Relaxed structures from a DFT study of the gas-phase reaction HfCpCl3 + Si(OH)(OSiH3)3 → Hf(OSi(OSiH3)3)Cl3 + CpH; second reactant: a molecular model of a lone silanol, surface modeled: silica

They can include metastable forms and fragments. Learned potentials proposed many of the starting structures.

The reactants' complex (5 C, 3 Cl, 15 H, 1 Hf, 4 O and 4 Si atoms, singlet), relaxed in ωB97X-D3(BJ):
32
pbc="F F F"
Hf 1.539 -0.083 1.546
C 3.43 -1.667 1.359
H 3.745 -2.176 2.268
C 3.896 -0.405 0.909
H 4.625 0.228 1.415
C 3.202 -0.084 -0.287
H 3.315 0.835 -0.861
C 2.302 -1.142 -0.568
H 1.595 -1.18 -1.396
C 2.443 -2.12 0.449
H 1.866 -3.04 0.534
Cl -0.5 -1.395 1.633
Cl 2.024 2.296 1.761
Cl 1.9 -0.398 3.866
O 0.193 0.994 0.021
H 0.485 1.92 0.05
Si -1.216 0.674 -0.828
O -1.045 -0.748 -1.546
Si -1.561 -2.313 -1.418
H -2.05 -2.712 -2.761
H -2.658 -2.428 -0.431
H -0.412 -3.171 -1.047
O -1.287 1.864 -1.919
Si -2.518 2.717 -2.617
H -3.085 3.669 -1.63
H -3.576 1.783 -3.076
H -1.952 3.455 -3.768
O -2.502 0.746 0.131
Si -2.942 0.915 1.716
H -1.789 1.418 2.502
H -3.437 -0.373 2.246
H -4.032 1.921 1.744
